Relaxed surfaces of SnNaP (P63mc)

Miller indices refer to the conventional cell with roughly a = 3.9 Å, c = 11.5 Å. A slab's termination, or an adsorbate's site, needn't be the most stable one. Unless it was free, the lattice is the bulk crystal's, which may come from another functional.

A (0001) slab (2 Na, 2 P and 2 Sn atoms), relaxed in r2SCAN+rVV10 with the first 3 atoms held:
6
Lattice="3.8871 0 0 -1.9435 3.3663 0 0 0 23.7947" pbc="T T F"
P 0 2.244 9.309
Sn 0 0 10.621
Na 0 2.244 13.174
Na 1.944 1.122 7.545
P 1.944 1.122 14.862
Sn 0 0 16.201

A (10-10) slab (10 Na, 10 P and 10 Sn atoms), relaxed in r2SCAN+rVV10:
30
Lattice="3.8871 0 0 0 11.5272 0 0 0 31.6515" pbc="T T F"
Sn 0 0.043 7.812
P 1.944 10.021 8.432
Na 1.944 2.929 8.605
Na 0 7.985 9.504
P 0 4.737 9.557
Sn 1.944 11.515 10.674
Sn 1.944 5.734 10.869
Na 0 2.719 11.767
P 0 10.177 11.774
Na 1.944 8.232 12.952
P 1.944 4.399 13.135
Sn 0 11.501 14.027
Sn 0 5.698 14.251
P 1.944 10.175 15.131
Na 1.944 2.514 15.316
Na 0 8.278 16.335
P 0 4.411 16.52
Sn 1.944 11.462 17.401
Sn 1.944 5.738 17.625
P 0 10.163 18.516
Na 0 2.468 18.699
P 1.944 4.414 19.878
Na 1.944 8.482 19.885
Sn 0 11.498 20.783
Sn 0 5.751 20.977
Na 1.944 2.221 22.148
P 1.944 10.5 22.095
Na 0 8.692 23.046
P 0 4.258 23.22
Sn 1.944 5.807 23.839

A (0001) slab (4 Na, 4 P and 4 Sn atoms), relaxed in r2SCAN+rVV10 with the first 4 atoms held:
12
Lattice="3.8871 0 0 0 6.7326 0 0 0 26.3472" pbc="T T F"
Na 0 2.244 13.174
Na 1.944 5.611 13.174
P 1.944 1.122 15.072
P 0 4.488 15.072
Na 1.944 1.149 7.828
P 1.944 5.615 9.399
P 0 2.238 9.461
Sn 1.944 3.407 10.7
Sn 0 6.696 10.737
Sn 1.944 3.344 16.335
Sn 0 0.032 16.413
Na 0 4.474 18.466

A (10-13) slab (10 Na, 10 P and 10 Sn atoms), relaxed in r2SCAN+rVV10 with the first 12 atoms held:
30
Lattice="3.8871 0 0 1.9435 15.3253 0 0 0 26.657" pbc="T T F"
Sn 1.944 15.223 11.651
Na 1.944 2.557 12.489
P 1.944 12.757 12.474
P 3.887 4.725 12.896
Sn 1.944 6.451 12.917
Na 1.944 9.85 12.911
Sn 3.887 13.005 14.183
Na 3.887 0.339 15.021
P 3.887 10.539 15.006
P 1.944 2.506 15.428
Sn 3.887 4.233 15.449
Na 3.887 7.632 15.443
P 3.887 8.118 7.435
Na 1.944 5.485 7.466
Sn 1.944 9.798 7.586
Na 3.887 0.124 7.838
P 3.887 2.931 7.778
Sn 1.944 2.425 9.408
P 3.887 15.049 9.884
Sn 3.887 8.533 10.082
Na 3.887 4.731 10.15
P 1.944 6.825 10.347
Na 3.887 12.1 10.323
Sn 1.944 10.759 16.755
P 1.944 8.191 17.609
Na 1.944 5.185 17.816
P 3.887 0.162 17.919
Na 3.887 13.436 17.94
Sn 1.944 1.789 17.985
Sn 3.887 9.216 19.014

A (10-12) slab (10 Na, 10 P and 10 Sn atoms), relaxed in r2SCAN+rVV10 with the first 12 atoms held:
30
Lattice="3.8871 0 0 0 13.3493 0 0 0 29.3541" pbc="T T F"
Na 0 13.289 12.573
Sn 1.944 3.278 13.224
Sn 0 9.953 13.224
Na 0 6.048 13.542
P 1.944 8.254 13.531
P 1.944 1.013 14.5
Na 1.944 11.591 15.48
Sn 0 1.58 16.13
Sn 1.944 8.255 16.13
Na 1.944 4.35 16.449
P 0 6.556 16.437
P 0 12.665 17.406
Sn 0 11.606 7.142
P 1.944 9.962 7.55
Na 0 7.486 7.963
P 1.944 5.243 8.854
Na 1.944 2.462 9.434
Sn 1.944 11.232 9.97
Sn 0 5.167 10.552
P 0 9.65 10.651
Na 1.944 7.569 10.798
P 0 2.683 11.579
Na 0 9.909 18.007
Sn 0 6.551 19.022
Sn 1.944 13.085 19.117
Na 0 2.807 19.359
P 1.944 4.967 19.615
P 1.944 10.61 20.178
Sn 0 9.268 21.082
Na 1.944 6.765 21.726

A (0001) slab (6 Na, 6 P and 6 Sn atoms), relaxed in r2SCAN+rVV10 with the first 6 atoms held:
18
Lattice="6.7326 0 0 3.3663 5.8306 0 0 0 26.3472" pbc="T T F"
Na 2.244 0 13.174
Na 5.611 1.944 13.174
Na 2.244 3.887 13.174
P 4.488 0 15.072
P 1.122 1.944 15.072
P 4.488 3.887 15.072
Na 4.488 0 7.644
Na 1.122 1.944 7.644
P 5.599 1.964 9.221
P 2.268 3.887 9.221
P 5.599 5.81 9.221
Sn 6.727 0.009 10.542
Sn 3.361 1.934 10.542
Sn 6.744 3.887 10.542
Sn 6.719 0.023 16.392
Sn 3.353 1.921 16.392
Sn 6.759 3.887 16.392
Na 4.488 3.887 18.492
